Relaxed structures: R-3m YOF(01-12) on C2221 Y3TaO7(110)

2 cells of YOF(01-12) on 1 of Y3TaO7(110), with [01-1-1] along [1-10]; the film is strained by −1.9% and −3.4% in the plane and +3.0% along its normal. The learned potential PET-MAD placed the film on the substrate, for up to three pairs of terminations. DFT then relaxed up to 6 Å on each side of the interface, with the rest of the substrate held and the rest of the film rigid, and the same atoms of each slab alone.

The interface (24 F, 66 O, 6 Ta and 42 Y atoms), relaxed in r2SCAN+rVV10:
138
Lattice="6.424 0 0 0 7.4245 0 0 0 50.4" pbc="T T F"
O 3.732 2.911 6.763
O 6.274 3.998 7.937
O 6.212 7.154 7.923
O 3.835 5.577 8.032
O 2.575 0.383 8.202
Ta 4.356 3.655 8.235
Y 0.972 1.955 8.372
Y 1.386 5.593 8.375
Ta 4.405 7.366 8.56
O 5.034 1.823 8.906
O 2.386 3.604 8.984
O 4.543 3.871 10.438
O 4.414 7.16 10.404
O 1.075 1.746 10.501
O 1.115 5.653 10.557
Y 5.363 1.853 11.224
Y 2.407 3.727 11.225
Y 5.491 5.468 11.633
Y 2.109 0 11.679
O 3.306 1.867 12.25
O 3.402 5.568 12.304
O 6.317 0.188 12.508
O 6.19 3.405 12.604
O 1.991 7.236 14.002
O 5.908 5.568 14.088
O 1.942 4.02 14.153
Ta 0.054 0 14.503
Y 3.046 1.91 14.494
Ta 0.062 3.712 14.491
Y 3.494 5.622 14.499
O 4.599 0.308 14.84
O 0.632 1.856 14.905
O 4.549 3.524 14.991
O 0.35 7.117 16.389
O 0.224 3.9 16.485
O 3.138 1.856 16.689
O 3.221 5.568 16.748
Y 1.034 1.802 17.321
Y 4.434 3.712 17.373
Y 4.208 0 17.691
Y 1.185 5.515 17.743
O 5.422 1.856 18.315
O 5.505 5.568 18.374
O 1.995 0.188 18.579
O 1.869 3.405 18.675
O 4.081 3.974 20.133
O 4.078 7.193 20.112
O 1.612 5.564 20.179
Ta 2.154 0.007 20.564
Y 5.134 1.911 20.587
Ta 2.212 3.691 20.551
Y 5.606 5.564 20.554
O 2.736 1.84 20.897
O 0.244 0.27 21.011
O 0.292 3.472 21.009
O 2.392 7.182 22.479
O 2.441 3.835 22.58
O 5.313 5.411 22.728
O 5.178 2.063 22.783
Y 0.252 3.69 23.358
Y 6.373 7.402 23.527
Y 3.202 1.659 23.594
Y 3.281 5.608 23.74
O 1.094 1.777 24.289
O 1.102 5.598 24.4
O 4.351 7.407 24.409
F 6.164 3.674 25.714
O 3.363 2.022 25.827
O 3.388 5.419 25.94
F 6.406 0.008 25.961
Y 1.24 1.868 26.562
Y 1.237 5.561 26.612
Y 4.215 0.009 26.684
Y 4.189 3.691 26.972
O 2.128 0.021 27.464
F 5.503 1.856 27.512
F 5.516 5.545 27.516
O 2.002 3.692 27.592
F 0.978 1.818 29.148
F 0.991 5.6 29.139
O 4.38 7.418 29.072
O 4.356 3.702 29.154
Y 2.284 7.422 29.797
Y 2.238 3.702 29.873
Y 5.23 1.828 30.025
Y 5.226 5.586 30.022
F 0.087 3.714 30.712
F 0.093 7.419 30.731
O 3.117 1.837 30.766
O 3.117 5.569 30.763
O 5.409 1.86 32.286
F 2.019 3.697 32.335
O 5.409 5.572 32.286
F 2.019 7.41 32.335
Y 3.307 1.844 33.04
Y 3.307 5.556 33.04
Y 6.262 0.008 33.202
Y 6.262 3.72 33.202
F 1.125 1.867 33.904
F 1.125 5.58 33.904
O 4.16 3.704 33.956
O 4.16 7.416 33.956
O 0.027 0.004 35.476
F 3.061 1.841 35.525
O 0.027 3.716 35.476
F 3.061 5.553 35.525
Y 4.349 3.7 36.23
Y 4.349 7.412 36.23
Y 0.88 1.864 36.392
Y 0.88 5.576 36.392
F 2.167 0.011 37.095
O 5.202 1.847 37.146
F 2.167 3.724 37.095
O 5.202 5.56 37.146
O 1.067 1.862 38.663
F 4.106 3.71 38.715
O 1.067 5.574 38.663
F 4.106 7.422 38.715
Y 5.395 1.857 39.434
Y 5.395 5.569 39.434
Y 1.918 0.004 39.577
Y 1.918 3.716 39.577
F 3.203 1.858 40.29
F 3.203 5.57 40.29
O 6.248 0.003 40.357
O 6.248 3.715 40.357
O 2.143 0.004 41.819
O 2.143 3.716 41.819
F 5.129 1.86 41.914
F 5.129 5.572 41.914
Y 0.031 0.003 42.651
Y 2.948 1.859 42.716
Y 0.031 3.716 42.651
Y 2.948 5.571 42.716
O 0.925 1.86 43.485
O 0.925 5.572 43.485
F 4.204 0.005 43.623
F 4.204 3.717 43.623

The strained slab of R-3m YOF(01-12) alone (24 F, 24 O and 24 Y atoms), relaxed in r2SCAN+rVV10:
72
Lattice="6.424 0 0 0 7.4245 0 0 0 32" pbc="T T F"
F 6.397 3.708 7.106
F 6.396 7.419 7.106
O 3.257 1.851 7.254
O 3.257 5.564 7.254
Y 1.233 1.851 8.014
Y 1.233 5.563 8.015
Y 4.148 3.708 8.074
Y 4.148 7.42 8.074
F 5.479 1.851 8.794
F 5.479 5.563 8.794
O 2.034 3.707 8.907
O 2.034 7.42 8.907
F 0.97 1.852 10.432
O 4.358 3.708 10.361
F 0.97 5.564 10.432
O 4.358 7.42 10.361
Y 2.262 3.706 11.149
Y 2.262 7.418 11.148
Y 5.212 1.853 11.284
Y 5.212 5.566 11.284
F 0.078 0 11.997
F 0.078 3.712 11.997
O 3.117 1.848 12.054
O 3.117 5.561 12.054
O 5.404 1.862 13.569
F 2.015 3.699 13.618
O 5.404 5.574 13.569
F 2.015 7.412 13.618
Y 3.303 1.846 14.323
Y 3.303 5.558 14.323
Y 6.257 0.009 14.485
Y 6.257 3.722 14.485
F 1.121 1.87 15.188
O 4.156 3.706 15.239
F 1.121 5.582 15.188
O 4.156 7.418 15.239
O 0.023 0.005 16.759
F 3.057 1.843 16.808
O 0.023 3.718 16.759
F 3.057 5.556 16.808
Y 4.345 3.702 17.513
Y 4.345 7.414 17.513
Y 0.875 1.866 17.675
Y 0.875 5.578 17.675
F 2.163 0.013 18.378
O 5.198 1.849 18.429
F 2.163 3.726 18.378
O 5.198 5.562 18.429
O 1.063 1.864 19.946
O 1.063 5.576 19.946
F 4.101 0 19.998
F 4.101 3.712 19.998
Y 5.391 1.858 20.717
Y 5.391 5.571 20.717
Y 1.913 0.006 20.86
Y 1.913 3.718 20.86
O 6.243 0.005 21.64
F 3.199 1.86 21.573
O 6.243 3.717 21.64
F 3.199 5.572 21.573
O 2.139 0.006 23.102
O 2.139 3.718 23.102
F 5.124 1.862 23.198
F 5.124 5.574 23.198
Y 0.027 0.005 23.934
Y 0.027 3.717 23.934
Y 2.943 1.861 23.999
Y 2.943 5.573 23.999
O 0.92 1.862 24.768
O 0.92 5.574 24.768
F 4.199 0.007 24.906
F 4.199 3.719 24.906

The interface (24 F, 66 O, 6 Ta and 42 Y atoms), relaxed in r2SCAN+rVV10:
138
Lattice="6.424 0 0 0 7.4245 0 0 0 50.4" pbc="T T F"
O 2.3 3.737 7.165
O 5.466 1.874 7.314
O 5.433 5.501 7.522
Y 3.35 1.954 7.873
Y 0.265 3.684 8.02
Y 3.425 5.281 8.283
Y 6.245 7.416 8.361
O 1.305 1.722 8.933
O 1.406 5.785 8.903
O 4.07 0.171 9.141
O 4.047 3.376 9.297
O 6.279 3.981 10.679
O 6.242 7.205 10.676
O 3.817 5.548 10.75
Y 0.97 1.871 11.118
Y 1.382 5.624 11.101
Ta 4.317 7.417 11.145
Ta 4.402 3.713 11.169
O 2.455 0.242 11.591
O 4.941 1.852 11.556
O 2.455 3.516 11.639
O 4.671 7.117 13.029
O 4.545 3.9 13.125
O 1.036 1.856 13.329
O 1.118 5.568 13.388
Y 5.355 1.802 13.961
Y 2.332 3.712 14.013
Y 2.106 0 14.331
Y 5.507 5.515 14.383
O 3.32 1.856 14.955
O 3.402 5.568 15.014
O 6.317 0.188 15.219
O 6.19 3.405 15.315
O 1.991 7.236 16.713
O 5.908 5.568 16.798
O 1.942 4.02 16.863
Ta 0.054 0 17.213
Y 3.046 1.91 17.204
Ta 0.062 3.712 17.201
Y 3.494 5.622 17.209
O 4.599 0.308 17.551
O 0.632 1.856 17.616
O 4.549 3.524 17.701
O 0.35 7.117 19.099
O 0.224 3.9 19.195
O 3.147 1.835 19.406
O 3.188 5.58 19.443
Y 1.055 1.82 20.026
Y 4.397 3.704 20.173
Y 4.256 0.004 20.353
Y 1.14 5.515 20.386
O 5.503 1.807 21.004
O 5.419 5.591 21.017
O 2.028 0.212 21.381
O 1.968 3.428 21.387
O 1.298 5.551 22.581
O 4.213 3.755 22.678
O 4.193 7.354 22.761
Ta 2.252 3.775 23.222
Y 5.491 5.536 23.227
Ta 2.225 7.232 23.242
Y 5.264 1.857 23.261
O 0.418 0.201 23.838
O 2.748 1.868 23.798
O 0.41 3.493 23.849
O 3.012 5.512 24.131
O 5.351 1.838 25.509
O 5.516 5.551 25.502
F 2.244 3.677 25.644
F 2.279 7.417 25.564
Y 6.382 0 26.323
Y 6.394 3.675 26.318
Y 3.394 1.84 26.37
Y 3.462 5.542 26.366
F 1.192 1.819 27.056
F 1.252 5.57 27.07
O 4.334 3.693 27.221
O 4.323 7.404 27.219
F 3.179 1.839 28.716
O 0.208 3.691 28.675
F 3.201 5.547 28.749
O 0.197 7.408 28.681
Y 4.525 3.694 29.454
Y 4.523 7.401 29.456
Y 1.028 1.838 29.612
Y 1.036 5.551 29.596
F 2.34 3.692 30.317
F 2.338 7.415 30.315
O 5.351 1.835 30.363
O 5.362 5.545 30.363
O 1.228 1.846 31.884
F 4.263 3.684 31.933
O 1.228 5.558 31.884
F 4.263 7.396 31.933
Y 5.551 1.83 32.638
Y 5.551 5.542 32.638
Y 2.081 3.706 32.799
Y 2.081 7.418 32.799
F 3.368 1.854 33.502
F 3.368 5.566 33.502
O 6.404 3.69 33.553
O 6.404 7.402 33.553
F 5.305 1.828 35.123
O 2.27 3.702 35.074
F 5.305 5.54 35.123
O 2.27 7.414 35.074
Y 0.169 3.686 35.828
Y 0.169 7.398 35.828
Y 3.123 1.85 35.99
Y 3.123 5.562 35.99
O 1.022 1.834 36.743
F 4.41 3.71 36.692
O 1.022 5.546 36.743
F 4.41 7.422 36.692
O 3.31 1.849 38.261
F 6.349 3.696 38.313
O 3.31 5.561 38.261
F 6.349 7.409 38.313
Y 1.214 1.843 39.032
Y 1.214 5.555 39.032
Y 4.161 3.702 39.175
Y 4.161 7.415 39.175
F 5.446 1.845 39.887
F 5.446 5.557 39.887
O 2.067 3.701 39.955
O 2.067 7.413 39.955
O 4.386 3.702 41.417
O 4.386 7.415 41.417
F 0.948 1.847 41.512
F 0.948 5.559 41.512
Y 2.275 3.702 42.248
Y 2.275 7.414 42.248
Y 5.191 1.845 42.314
Y 5.191 5.558 42.314
O 3.168 1.846 43.083
O 3.168 5.559 43.083
F 0.023 3.703 43.221
F 0.023 7.415 43.221
